Relaxed surfaces of Fe2TiLa2Ca2SbKO12 (P-1)

Miller indices refer to the conventional cell with roughly a = 5.5 Å, b = 5.5 Å, c = 19.1 Å, alpha = 91.2°, beta = 97.8°, gamma = 89.9°. A slab's termination, or an adsorbate's site, needn't be the most stable one. Unless it was free, the lattice is the bulk crystal's, which may come from another functional.

A (10-1) slab (8 Ca, 8 Fe, 4 K, 8 La, 48 O, 4 Sb and 4 Ti atoms, net moment 20 μB), relaxed in r2SCAN with the first 32 atoms held:
84
Lattice="5.505 0 0 -0.4632 19.1577 0 0 0 27.3697" pbc="T T F"
O 2.233 12.046 11.531
Fe 2.742 4.778 11.753
O 3.908 15.662 11.815
La 0.165 2.79 12.004
Fe 2.763 0.844 12.334
O 2.358 17.978 12.257
O 2.704 2.868 12.411
La 4.897 18.055 12.665
O 1.154 5.184 12.854
Fe 2.32 16.068 12.916
O 2.829 8.799 13.138
O 3.939 5.249 13.274
Ca -0.239 14.349 13.267
Sb 2.546 12.106 13.431
O 4.479 12.229 13.408
O 1.205 0.737 13.561
O 2.16 14.11 13.64
K -0.086 9.574 13.827
O 3.955 0.788 13.919
O 0.744 16.574 14.096
Ca 2.574 6.898 14.26
O -0.058 3.169 14.37
Ti -0.004 5.29 14.422
O 3.508 16.668 14.445
O 0.154 7.075 14.576
La 2.925 3.21 14.792
Fe 0.015 1.266 15.061
La 2.147 18.48 15.331
O 4.918 14.614 15.547
O 1.565 5.021 15.678
Ti 5.076 16.399 15.701
O -0.375 18.521 15.752
O 3.658 4.125 8.051
O 3.671 0.191 8.638
O 0.27 5.908 8.69
O 0.216 2.306 8.863
Ca 2.498 5.871 8.881
Ti 5.236 4.217 8.971
La 2.686 2.246 9.201
O 3.225 15.659 9.251
Fe 5.292 0.443 9.584
O -0.126 13.95 9.879
La 2.158 17.639 9.913
O -0.352 17.625 9.968
O 1.584 4.2 10.227
Ti 4.801 15.608 10.201
Ca 2.087 13.99 10.393
O 4.369 4.312 10.609
O 1.493 0.763 10.699
K 5.096 11.333 10.83
O 2.94 6.752 10.941
O 4.314 0.941 11.136
Sb 2.496 8.749 11.243
Ca 5.345 6.449 11.325
O 0.577 8.557 11.302
O 1.084 15.769 11.377
O 4.33 5.116 15.968
Ca 2.537 14.699 15.982
O 1.619 1.685 16.093
K 5.178 12.012 16.279
O 4.307 1.732 16.572
O 1.224 16.517 16.653
O 2.955 7.413 16.793
Sb 2.555 9.496 16.807
O 2.34 12.637 16.822
Ca -0.173 7.245 16.855
O 0.616 9.359 16.878
Fe 2.503 5.521 17.271
O 4.001 16.56 17.315
La 0.013 3.641 17.594
Fe 2.606 1.734 17.734
O 2.971 3.687 17.85
O 2.476 18.866 17.866
La 5.036 18.864 18.12
O 0.903 5.728 18.186
Fe 2.176 16.838 18.283
O 2.922 10.071 18.582
O 2.213 14.854 18.573
Ca -0.184 15.103 18.623
O 0.978 1.74 18.71
Sb 2.624 12.804 18.74
O 4.548 13.013 18.737
K -0.019 10.412 19.326
O 0.649 17.157 19.275

A (011) slab (16 Ca, 16 Fe, 8 K, 16 La, 96 O, 8 Sb and 8 Ti atoms, net moment 40 μB), relaxed in r2SCAN:
168
Lattice="11.0379 0 0 2.6006 19.8524 0 0 0 26.2183" pbc="T T F"
O 10.236 19.391 7.838
O 12.641 17.817 8.003
O 7.142 17.513 8.138
Fe 8.341 1.206 8.223
Sb 5.296 10.123 8.439
Sb 10.865 10.1 8.429
O 5.284 19.456 8.443
O 3.764 6.003 8.474
O 9.205 6.072 8.502
O 3.407 9.895 8.467
O 8.973 9.897 8.492
La 3.046 19.732 8.537
La 7.941 19.653 8.556
O 9.964 1.761 8.834
Ti 11.085 17.933 8.925
Ca 2.629 7.93 9.009
O 5.796 8.22 8.987
O 11.381 8.2 8.951
Ca 8.108 7.989 9.064
O 7.195 2.282 9.193
Ti 5.654 17.674 9.225
O 4.402 1.998 9.257
O 1.682 2.291 9.378
Fe 5.288 6.359 9.446
Fe 10.763 6.385 9.443
O 10.928 16.185 9.491
Ca 2.311 16.189 9.64
Ca 8.231 16.135 9.672
La 2.885 4.258 9.812
La 8.32 4.398 9.901
O 5.399 4.431 10.011
O 10.819 4.502 10.014
O 5.818 16.029 9.983
O 3.744 17.888 9.966
O 9.26 18.2 10.027
Fe 11.09 2.585 10.281
O 5.469 10.77 10.278
O 11.05 10.754 10.267
Fe 5.626 2.562 10.372
K 10.959 13.532 10.372
O 12.007 18.544 10.432
O 1.65 6.316 10.529
O 7.142 6.377 10.534
K 5.434 13.563 10.477
K 8.244 11.359 10.638
O 6.564 18.547 10.578
K 2.708 11.356 10.66
O 2.633 14.202 10.7
O 8.316 14.127 10.757
O 0.349 0.58 10.946
O 5.823 0.737 11.043
La 2.816 0.826 11.037
O 4.378 6.87 11.034
O 9.889 6.991 11.037
La 8.317 0.705 11.213
O 2.445 8.84 11.421
Ca 5.537 8.838 11.534
O 7.878 8.896 11.506
O 9.515 2.724 11.554
Ca 11.15 8.876 11.569
Fe 2.757 18.609 11.598
Fe 8.261 18.666 11.648
O 4.052 2.806 11.758
O 6.756 3.09 11.793
Ti 2.68 7.127 11.937
O 1.188 3.083 11.969
Ti 8.213 7.186 12.016
Ca 10.938 16.96 12.013
O 2.234 16.639 12.197
Ca 5.603 16.84 12.201
O 8.019 16.638 12.276
La 5.503 5.098 12.519
La 11.019 5.13 12.501
O 2.991 5.196 12.643
O 8.535 5.205 12.555
Sb 8.402 14.64 12.622
Sb 2.694 14.678 12.593
O 4.363 18.759 12.645
O 10.303 14.911 12.744
O 9.86 18.847 12.694
O 4.591 14.928 12.824
O 12.561 19.305 13.048
Fe 2.723 3.311 13.131
Fe 8.355 3.314 13.087
O 6.612 7.152 13.132
O 7.067 19.326 13.086
O 1.118 7.173 13.17
O 9.088 11.551 13.394
O 3.818 7.632 13.524
O 3.376 11.567 13.475
O 8.087 1.43 13.575
O 9.316 7.719 13.573
Sb 5.277 11.838 13.596
Sb 10.985 11.8 13.626
O 2.544 1.421 13.663
La 5.576 1.527 13.699
La 11.097 1.496 13.717
O 5.66 9.84 13.943
Ca 8.075 9.638 14.018
O 11.444 9.839 14.021
O 9.89 3.542 14.249
Ca 2.741 9.519 14.205
Ti 5.466 19.292 14.203
Ti 10.999 19.351 14.281
O 4.322 3.536 14.425
O 7.026 3.82 14.46
Fe 5.418 7.813 14.57
Fe 10.922 7.869 14.62
Ca 2.529 17.602 14.649
O 1.563 3.902 14.664
O 5.801 17.582 14.712
Ca 8.141 17.64 14.684
O 11.234 17.638 14.797
La 2.762 5.921 15.006
La 8.262 5.8 15.181
O 5.255 5.889 15.175
O 3.79 19.488 15.181
O 9.301 19.608 15.184
O 10.729 6.045 15.272
O 11.046 12.276 15.518
O 5.363 12.351 15.462
O 7.115 7.931 15.64
K 5.434 15.119 15.581
K 10.971 15.123 15.559
O 3.937 0.249 15.685
O 9.428 0.309 15.69
K 8.245 12.915 15.741
Fe 5.453 4.064 15.846
O 1.672 7.935 15.787
K 2.719 12.947 15.846
Fe 11.026 4.041 15.938
O 8.21 15.708 15.94
O 2.629 15.724 15.952
O 11.297 2.124 16.205
O 5.68 2.195 16.207
O 4.418 8.279 16.191
O 7.861 10.449 16.236
La 2.758 2.228 16.318
O 9.935 8.59 16.252
La 8.193 2.368 16.406
Ca 5.448 10.344 16.547
Ca 11.367 10.289 16.579
O 2.751 10.294 16.728
Fe 0.315 0.24 16.775
Fe 5.791 0.267 16.772
O 9.396 4.335 16.841
O 3.884 4.344 17.025
O 6.676 4.628 16.961
Ti 8.025 8.805 16.993
O 7.882 18.258 17.231
Ca 5.571 18.49 17.154
Ca 11.049 18.548 17.209
Ti 2.594 8.545 17.293
O 13.335 18.279 17.267
O 1.114 4.865 17.384
O 1.874 0.554 17.717
O 7.314 0.623 17.745
La 10.633 6.746 17.681
La 5.738 6.825 17.662
O 4.706 16.582 17.727
O 8.395 7.022 17.775
Sb 2.814 16.378 17.789
Sb 8.383 16.355 17.779
O 10.272 16.584 17.751
Fe 2.738 5.42 17.996
O 6.537 8.965 18.08
O 12.076 8.661 18.215
O 3.443 7.087 18.38

A (110) slab (12 Ca, 12 Fe, 6 K, 12 La, 72 O, 6 Sb and 6 Ti atoms, net moment 30 μB), relaxed in r2SCAN with the first 46 atoms held:
126
Lattice="7.788 0 0 1.5012 19.0555 0 0 0 28.3841" pbc="T T F"
La 1.352 16.219 11.942
O 7.065 17.875 12.214
O 3.685 18.465 12.295
La 3.963 1.049 12.61
La 0.11 1.066 12.567
O 2.187 2.71 12.647
O 5.521 3.296 12.746
Ca 7.657 4.828 12.713
O 4.448 6.858 12.65
Ca 3.688 4.776 12.812
O 7.508 12.215 13.148
K 7.425 9.599 13.274
Sb 3.685 10.02 13.375
O 1.464 14.343 13.535
O 8.082 6.853 13.638
O 3.049 11.946 13.684
Fe 3.457 13.998 13.736
O 3.738 15.999 13.737
Ti 7.319 13.897 13.755
O 1.477 17.687 13.9
O 5.393 13.731 14.022
O 6.042 0.904 14.091
Fe 3.423 17.949 14.192
Fe 7.317 17.949 14.192
O 7.092 15.938 14.293
O 7.741 3.111 14.362
O 5.369 18.211 14.484
O 1.608 0.843 14.647
Fe 1.889 2.844 14.648
Ti 5.815 2.945 14.629
O 2.297 4.896 14.7
O 5.052 9.989 14.746
O 3.882 2.498 14.849
Sb 1.661 6.822 15.009
K 5.709 7.243 15.11
O 5.625 4.627 15.236
Ca 1.657 12.066 15.572
O 7.613 13.546 15.639
O 0.897 9.983 15.734
Ca 5.476 12.014 15.671
O 3.159 14.132 15.737
La 1.382 15.793 15.775
La 5.236 15.776 15.818
O 3.161 17.433 16.09
O 7.57 18.022 16.17
La 3.994 0.623 16.442
O 1.162 10.773 8.123
Ca 1.335 12.913 8.235
O 5.901 0.163 8.406
O 1.824 0.37 8.666
La 3.953 1.403 8.801
La 7.635 1.58 8.791
O 5.661 3.181 8.778
O 3.404 13.057 8.777
O 2.044 3.344 8.884
Ca 4.145 4.931 9.16
K 3.604 10.144 9.283
Sb 7.691 10.442 9.536
O 4.149 7.129 9.713
O 7.357 12.415 9.873
O 5.392 14.579 9.917
Ti 3.524 14.387 9.959
Fe 7.277 14.61 10.038
O 7.467 16.468 10.016
O 1.443 14.334 10.055
Fe 3.388 18.247 10.159
Fe 7.351 18.359 10.162
O 3.321 16.335 10.333
O 5.32 18.572 10.285
O 1.538 18.661 10.585
O 3.794 3.1 10.721
Ti 1.903 3.495 10.711
Fe 5.811 3.192 10.777
O 5.783 1.27 10.88
O 7.883 2.902 10.907
O 5.889 5.202 10.861
O 1.224 10.31 10.955
Sb 5.529 7.166 11.075
O 1.873 5.158 11.285
K 1.983 7.704 11.328
Ca 5.636 12.542 11.634
O 3.591 13.766 11.704
O 4.786 10.47 11.838
Ca 1.527 12.465 11.778
O 7.095 14.605 11.939
La 5.34 16.39 11.869
O 6.038 2.236 16.445
La 7.793 0.452 16.515
O 0.56 6.372 16.546
Ca 3.819 4.377 16.606
O 1.754 3.076 16.68
Ca 7.498 4.3 16.75
K 3.363 9.138 17.056
O 3.472 11.683 17.099
Sb 7.605 9.676 17.309
O 4.122 6.532 17.429
O 7.244 11.64 17.523
O 5.251 13.939 17.477
O 7.351 15.572 17.504
Fe 7.323 13.65 17.607
Ti 3.443 13.347 17.673
O 1.552 13.742 17.663
O 5.309 17.237 17.8
O 2.025 0.506 18.051
O 1.527 17.325 18.099
Fe 7.284 17.538 18.222
Fe 3.459 17.65 18.225
Fe 5.857 2.232 18.346
O 3.903 2.508 18.329
O 5.667 0.374 18.368
Ti 1.822 2.455 18.425
O 7.742 2.263 18.467
O 5.777 4.427 18.511
O 1.197 9.713 18.671
Sb 5.443 6.4 18.848
K 1.742 6.698 19.101
Ca 1.2 11.91 19.224
O 3.302 13.498 19.5
O 1.942 3.785 19.607
O 7.472 13.661 19.606
La 5.498 15.262 19.593
La 1.393 15.439 19.584
O 3.522 16.472 19.718
O 7.233 16.679 19.978
Ca 4.011 3.929 20.149
O 4.184 6.069 20.261

A (01-1) slab (8 Ca, 8 Fe, 4 K, 8 La, 48 O, 4 Sb and 4 Ti atoms, net moment 20 μB), relaxed in r2SCAN with the first 35 atoms held:
84
Lattice="5.519 0 0 2.5804 19.5908 0 0 0 28.1648" pbc="T T F"
Ca 2.695 4.74 11.757
O 3.514 6.787 12.037
O 1.583 2.478 12.203
O 4.958 16.275 12.187
Sb 5.401 6.932 12.396
La 2.562 16.228 12.41
O 4.35 2.946 12.747
O 3.769 13.814 12.789
Fe 5.35 18.176 12.768
La 5.558 0.532 13.126
Sb 2.718 9.829 13.14
O 3.162 0.485 13.349
O 6.536 14.282 13.333
O 4.606 9.973 13.499
Ti 2.786 2.518 13.834
Ca 5.424 12.021 13.778
O 2.206 11.613 14.015
O 3.788 18.153 13.996
O 2.361 4.24 14.129
O 5.4 6.314 14.231
O 6.555 17.486 14.202
Ca 5.587 4.066 14.448
Fe 2.623 13.63 14.386
O 1.229 1.811 14.863
O 2.981 15.562 14.859
K 2.719 6.676 15.025
La 5.386 15.531 15.076
O 3.93 2.247 15.376
Fe 2.596 17.468 15.428
O 4.2 13.098 15.48
K 5.411 8.669 15.831
La 5.323 19.405 15.78
O 6.901 13.534 15.993
O 7.729 19.374 15.996
Ca 2.543 11.279 16.408
Sb 2.83 11.339 8.11
O 4.726 11.568 8.113
O 6.375 15.628 8.157
Ca 5.526 13.531 8.527
O 2.337 13.284 8.62
Fe 2.403 15.243 9.083
O 6.351 19.107 9.173
O 2.971 17.073 9.51
La 5.362 17.037 9.698
O 2.662 10.82 9.968
O 4.21 14.622 10.125
Fe 7.958 18.859 10.143
O 3.781 3.439 10.186
K 5.442 10.073 10.296
La 2.889 1.292 10.458
O 5.325 1.202 10.697
O 6.919 14.988 10.739
Ca 2.526 12.791 10.999
Fe 5.338 3.238 11.166
O 4.175 18.87 11.274
O 5.748 12.559 11.352
O 5.925 5.041 11.687
Ti 5.29 14.28 11.661
O 6.963 18.223 11.656
O 2.421 9.206 15.019
Fe 5.44 1.647 16.431
O 4.174 17.434 16.613
O 5.914 3.713 17.012
O 5.862 11.214 17.008
Ti 5.167 12.85 17.043
O 6.908 16.843 16.988
Ca 2.728 3.28 17.072
O 1.601 1.097 17.485
O 3.502 5.334 17.514
O 5.208 14.837 17.596
La 2.67 14.819 17.659
Sb 5.398 5.513 17.784
O 3.593 12.654 17.989
O 4.361 1.377 18.078
Fe 5.172 16.798 18.119
La 2.544 18.611 18.481
O 5.701 18.612 18.8
Ti 2.537 0.937 19.078
O 3.543 16.552 19.059
Ca 5.661 2.662 19.442
O 2.551 2.735 19.468
O 5.496 4.909 19.622
O 1.035 0.558 20.016
K 2.754 5.252 20.118

A (01-1) slab (12 Ca, 12 Fe, 6 K, 12 La, 72 O, 6 Sb and 6 Ti atoms, net moment 29.6 μB), relaxed in r2SCAN with the first 34 atoms held:
126
Lattice="5.519 0 0 2.5804 19.5908 0 0 0 33.4848" pbc="T T F"
Ca 5.587 4.066 14.448
O 1.229 1.811 14.863
O 2.981 15.562 14.859
K 2.719 6.676 15.025
La 5.386 15.531 15.076
O 3.93 2.247 15.376
Fe 2.596 17.468 15.428
O 4.2 13.098 15.48
K 5.411 8.669 15.831
La 5.323 19.405 15.78
O 6.901 13.534 15.993
O 7.729 19.374 15.996
Ca 2.543 11.279 16.408
Fe 5.507 1.715 16.47
O 2.729 9.031 16.625
O 5.768 11.105 16.727
O 4.155 17.45 16.654
O 5.924 3.732 16.841
O 6.922 16.783 16.86
Ti 5.343 12.827 17.022
Ca 2.705 3.325 17.077
O 3.524 5.372 17.357
O 1.593 1.063 17.523
O 4.968 14.86 17.507
Sb 5.412 5.516 17.716
La 2.572 14.813 17.73
O 4.36 1.531 18.067
O 3.78 12.399 18.109
Fe 5.36 16.76 18.088
La 2.629 18.708 18.446
Sb 2.728 8.414 18.46
O 6.546 12.867 18.653
O 5.752 18.661 18.669
O 4.616 8.558 18.819
Sb 2.824 11.297 8.223
O 4.717 11.529 8.194
O 6.378 15.589 8.164
Ca 5.532 13.496 8.61
O 2.342 13.246 8.694
Fe 2.409 15.255 9.097
O 6.353 19.125 9.132
O 2.978 17.095 9.445
La 5.37 17.058 9.67
O 2.673 10.796 10.102
O 4.203 14.678 10.133
Fe 7.958 18.863 10.106
O 3.735 3.471 10.242
La 2.87 1.302 10.415
K 5.432 10.08 10.378
O 5.338 1.24 10.645
O 6.92 15.042 10.756
Ca 2.522 12.825 11.047
Fe 5.287 3.2 11.206
O 4.167 18.884 11.218
O 5.739 12.621 11.308
O 6.959 18.234 11.617
Ti 5.287 14.353 11.658
Ca 2.636 4.758 11.799
O 5.86 4.991 11.754
O 1.643 2.504 12.174
O 4.971 16.303 12.235
O 3.458 6.75 12.311
Sb 5.368 6.853 12.424
La 2.571 16.275 12.453
Fe 5.331 18.209 12.743
O 4.397 2.822 12.839
O 3.782 13.83 12.793
La 0.081 0.568 13.068
Sb 2.707 9.81 13.187
O 4.595 10.046 13.346
O 6.541 14.271 13.349
O 3.143 0.455 13.356
Ca 5.416 12.113 13.692
Ti 2.754 2.507 13.823
O 2.185 11.588 13.993
O 3.777 18.15 13.986
O 2.391 4.226 14.171
O 6.544 17.479 14.231
O 5.499 6.359 14.302
Fe 2.616 13.664 14.383
Ca 5.412 10.59 18.992
Ti 2.783 1.095 19.128
O 2.181 10.273 19.15
O 3.783 16.716 19.313
O 2.361 2.797 19.497
O 5.39 4.855 19.551
O 6.548 16.038 19.557
Fe 2.576 12.165 19.676
Ca 5.586 2.62 19.776
O 1.238 0.371 20.193
K 2.703 5.223 20.336
O 2.983 14.108 20.279
O 2.431 7.84 20.434
La 5.433 14.042 20.421
O 3.946 0.798 20.694
O 4.22 11.608 20.696
Fe 2.587 16.001 20.759
K 5.335 7.343 20.99
La 5.335 17.939 21.023
O 6.909 12.046 21.306
O 7.739 17.89 21.285
Ca 2.397 9.832 21.563
Fe 5.448 0.175 21.763
O 4.181 16.004 21.928
O 5.789 9.717 22.247
O 0.402 2.257 22.315
Ti 5.096 11.346 22.304
O 6.895 15.359 22.318
Ca 2.728 1.811 22.379
O 3.507 3.875 22.788
O 4.201 19.195 22.782
O 5.157 13.345 22.857
La 2.661 13.349 22.99
Sb 5.4 4.058 23.083
O 3.527 11.155 23.221
Fe 5.169 15.351 23.427
O 6.957 19.491 23.41
La 2.553 17.156 23.801
O 5.718 17.137 24.139
O 3.556 15.08 24.372
Ti 5.132 19.059 24.375
Ca 5.674 1.202 24.763
O 2.543 1.276 24.754
O 5.484 3.452 24.921
O 3.629 18.685 25.323
K 2.752 3.802 25.401

A (01-1) slab (16 Ca, 16 Fe, 8 K, 16 La, 96 O, 8 Sb and 8 Ti atoms, net moment 40 μB), relaxed in r2SCAN:
168
Lattice="11.0379 0 0 2.5804 19.5908 0 0 0 26.3837" pbc="T T F"
O 9.009 4.994 7.985
Fe 5.509 0.939 8.107
O 3.557 4.885 8.104
O 5.027 2.66 8.231
La 2.358 2.878 8.162
O 11.032 3.146 8.175
K 5.32 11.454 8.532
K 10.823 11.463 8.5
La 8.633 2.696 8.566
O 7.005 16.178 8.631
O 12.545 16.23 8.612
O 7.139 0.781 8.829
Fe 10.632 4.877 8.835
Fe 5.148 4.564 9.005
O 2.606 11.841 8.987
O 8.126 11.84 9.071
O 1.696 0.948 9.198
O 11.044 14.021 9.175
Ca 2.395 14.066 9.152
Ca 7.916 14.06 9.211
O 4.463 0.054 9.255
O 5.534 13.972 9.275
O 9.909 0.315 9.4
O 5.635 6.408 9.453
O 11.436 6.442 9.53
Ca 7.907 6.193 9.551
Ti 5.516 15.785 9.612
Ti 11.059 15.829 9.573
Ca 2.671 6.173 9.743
O 10.43 17.673 9.798
O 7.037 3.871 9.853
O 4.954 17.688 9.897
O 8.942 8.08 10.038
La 2.578 17.822 10.047
O 1.705 3.891 10.113
O 3.363 8.242 10.121
Sb 5.275 8.279 10.204
Sb 10.834 8.284 10.196
La 8.097 17.612 10.229
Fe 10.891 19.525 10.33
O 3.633 15.477 10.434
Fe 5.383 19.572 10.362
O 9.82 4.214 10.477
O 9.204 15.367 10.557
O 4.416 4.237 10.719
La 11.179 1.905 10.786
Sb 2.636 11.208 10.815
Sb 8.212 11.209 10.899
O 8.539 1.929 11.036
La 5.562 1.966 11.028
O 4.529 11.364 11.172
O 10.114 11.381 11.178
O 6.475 15.684 11.188
O 11.962 15.705 11.173
O 3.233 1.845 11.284
Ca 10.86 13.474 11.51
Ti 8.233 3.929 11.606
O 2.171 13.105 11.558
Ca 5.428 13.369 11.623
Ti 2.772 3.843 11.688
O 7.762 13.069 11.68
O 9.329 19.516 11.665
O 3.833 19.488 11.752
O 7.81 5.645 11.871
O 6.602 18.878 11.905
O 12.031 18.896 11.936
O 10.991 7.725 12.049
Ca 11.142 5.446 12.12
O 2.44 5.591 12.128
O 5.444 7.735 12.056
Fe 2.659 15.137 12.069
Fe 8.194 15.094 12.222
Ca 5.534 5.483 12.356
O 1.204 3.187 12.658
O 6.727 3.266 12.652
O 2.87 17.005 12.701
O 8.518 16.988 12.702
K 2.689 8.118 12.849
K 8.233 8.068 12.795
La 5.307 17.059 12.853
La 10.908 17.008 12.976
O 9.418 3.679 13.114
O 4.175 14.584 13.095
Fe 2.565 18.903 13.178
Fe 8.124 18.864 13.206
O 3.934 3.592 13.289
O 9.73 14.496 13.27
La 8.24 1.168 13.408
La 2.802 1.116 13.53
K 5.42 10.058 13.535
K 10.914 10.108 13.589
O 5.24 1.17 13.683
O 10.63 1.188 13.682
O 12.421 14.909 13.732
O 6.905 14.989 13.725
Ca 2.576 12.693 14.028
Fe 10.953 3.081 14.162
Fe 5.45 3.038 14.315
O 2.665 10.44 14.327
O 8.156 10.451 14.334
O 5.669 12.585 14.255
Ca 8.005 12.73 14.264
O 9.696 18.871 14.448
O 11.338 12.531 14.513
O 4.088 18.889 14.479
O 6.857 18.278 14.631
O 11.386 5.106 14.703
Ti 5.337 14.333 14.696
O 12.399 18.251 14.719
Ca 2.682 4.807 14.761
O 5.939 5.071 14.825
Ti 10.915 14.246 14.778
Ca 8.287 4.702 14.873
O 4.876 16.33 15.1
O 1.635 2.491 15.196
O 7.186 2.47 15.211
O 3.581 6.811 15.212
O 9.034 6.795 15.205
O 10.608 16.246 15.348
La 2.548 16.21 15.355
Sb 10.936 6.967 15.485
Sb 5.474 6.967 15.568
La 7.969 16.271 15.598
O 3.693 13.938 15.665
O 9.943 2.809 15.827
O 4.476 2.699 15.95
O 9.327 13.962 15.906
Fe 5.307 18.194 16.022
Fe 10.837 18.241 16.054
La 11.05 0.564 16.155
Sb 2.835 9.897 16.18
Sb 8.313 9.892 16.188
La 5.531 0.353 16.336
O 4.746 9.933 16.263
O 10.205 10.096 16.346
O 6.404 14.285 16.27
O 3.156 0.487 16.486
O 12.111 14.305 16.531
O 8.718 0.502 16.586
Ca 5.439 12.003 16.64
Ti 8.088 2.347 16.811
Ti 2.593 2.391 16.771
Ca 11.24 11.983 16.833
O 7.712 11.733 16.853
O 2.475 11.767 16.931
O 9.238 17.86 16.984
O 2.576 4.204 17.108
O 3.646 18.121 17.129
Ca 5.714 4.11 17.231
Ca 11.231 4.116 17.173
O 8.103 4.155 17.208
O 6.413 17.228 17.186
O 11.021 6.335 17.312
O 5.503 6.335 17.396
Fe 2.961 13.612 17.378
Fe 8.515 13.299 17.548
O 12.008 17.395 17.554
O 6.602 1.945 17.772
O 1.105 1.997 17.753
La 10.514 15.48 17.817
K 2.79 6.722 17.852
K 8.324 6.713 17.883
O 8.115 15.03 18.208
La 5.751 15.297 18.222
O 3.082 15.516 18.152
O 4.553 13.29 18.28
Fe 2.601 17.237 18.276
O 10.138 13.182 18.398

A (-111) slab (12 Ca, 12 Fe, 6 K, 12 La, 72 O, 6 Sb and 6 Ti atoms, net moment 30 μB), relaxed in r2SCAN with the first 44 atoms held:
126
Lattice="7.8023 0 0 1.7447 19.0837 0 0 0 27.1562" pbc="T T F"
O 6.112 0.291 11.61
O 3.435 18.792 11.683
La 1.656 17.142 12.023
La 5.512 17.148 11.982
O 3.451 15.458 12.119
Ca 5.733 13.417 12.177
O 7.906 14.905 12.153
Ca 1.937 13.386 12.256
O 5.679 6.172 12.45
K 1.92 8.591 12.629
Sb 5.769 8.185 12.836
O 3.888 3.801 12.866
O 1.249 11.34 12.945
O 2.343 6.038 13.036
O 1.626 2.187 13.105
Fe 5.861 4.194 13.112
Ti 1.93 4.288 13.068
O 6.132 11.478 13.187
O 3.912 0.507 13.286
O 7.822 4.459 13.347
O 7.37 17.316 13.517
Fe 1.955 0.245 13.578
Fe 5.857 0.245 13.578
O 6.088 2.257 13.64
O 5.636 15.114 13.809
O 1.743 19.066 13.871
O 7.326 8.095 13.969
Fe 7.597 15.379 14.044
O 3.313 13.535 14.12
Ti 3.726 15.286 14.088
O 4.029 17.386 14.051
O 4.407 8.233 14.211
Sb 7.689 11.388 14.32
O 1.768 15.773 14.29
K 3.736 10.982 14.527
O 7.779 13.401 14.706
Ca 3.719 6.187 14.9
O 2.204 4.115 15.037
O 5.552 4.668 15.003
Ca 7.725 6.156 14.979
La 4 2.431 15.133
La 7.946 2.425 15.174
O 5.601 0.198 15.546
O 2.221 0.781 15.473
O 7.484 17.995 7.785
O 3.864 14.358 8.232
O 7.488 14.998 8.252
La 5.782 16.612 8.345
La 9.308 16.703 8.305
K 5.841 8.085 8.646
Ca 2.044 12.934 8.827
Sb 1.79 7.718 8.894
Ca 5.498 12.887 8.905
O 7.8 3.683 9.103
O 5.145 10.667 9.13
O 2.038 5.822 9.313
O 2.16 10.801 9.256
O 5.741 1.8 9.384
Fe 1.946 3.778 9.379
Ti 5.924 3.818 9.369
O 5.835 5.625 9.419
O 1.788 18.786 9.449
O 3.89 3.762 9.52
O 3.64 16.89 9.464
Fe 7.608 19.026 9.5
O 2.019 1.747 9.758
Fe 3.672 18.915 9.799
O 5.621 18.621 9.882
O 3.394 8.231 9.993
O 1.748 14.853 10.024
Fe 3.712 14.924 10.132
O 8.215 7.902 10.24
O 7.417 12.988 10.193
Ti 7.648 14.813 10.246
O 7.749 16.85 10.226
Sb 3.681 10.355 10.361
O 5.682 15.139 10.392
O 3.805 12.976 10.636
K 7.576 10.458 10.766
Ca 3.891 5.724 10.868
Ca 7.697 5.719 10.887
La 4.015 1.94 11.221
La 7.85 1.925 11.222
O 6.116 3.668 11.217
O 1.613 4.052 11.22
O 4.043 15.521 15.936
O 7.342 15.905 15.939
La 1.641 17.633 15.935
La 5.608 17.648 15.934
Ca 1.765 13.849 16.288
Ca 5.76 13.854 16.269
K 5.882 9.115 16.39
O 1.85 6.597 16.52
O 7.776 4.434 16.764
Sb 1.975 9.218 16.795
O 5.709 2.723 16.93
Ti 5.81 4.76 16.91
O 5.243 11.671 16.916
Fe 1.944 4.649 17.024
O 6.041 6.585 16.963
O 3.907 4.72 17.132
O 2.262 11.342 17.163
O 7.837 0.952 17.274
Fe 1.984 0.658 17.357
O 3.636 17.826 17.398
O 1.766 15.811 17.637
Fe 5.85 0.547 17.656
O 3.867 0.787 17.707
O 2.016 2.683 17.692
O 7.623 13.949 17.737
O 3.617 13.751 17.843
Fe 3.71 15.795 17.777
Ti 7.534 15.755 17.787
O 7.716 17.773 17.772
O 3.495 8.772 17.9
O 8.313 8.906 18.026
O 5.658 15.891 18.053
Ca 3.612 6.639 18.329
Ca 7.96 6.686 18.251
Sb 3.866 11.855 18.262
K 7.617 11.488 18.51
La 7.675 2.961 18.812
La 4.15 2.87 18.851
O 5.97 4.575 18.904
O 1.792 5.215 18.924
O 5.974 1.578 19.372
